Relaxed crystal structures

SrCeO3 (Pnma), no spin, relaxed in r2SCAN:
{"group": "Pbnm", "cell": {"a": 6.008, "b": 6.173, "c": 8.597}, "sites": [["Sr", "4c", 0.986, 0.048, 0.25], ["Ce", "4b", 0.5, 0, 0], ["O", "4c", 0.1089, 0.454, 0.25], ["O", "8d", 0.7015, 0.2982, 0.0588]]}
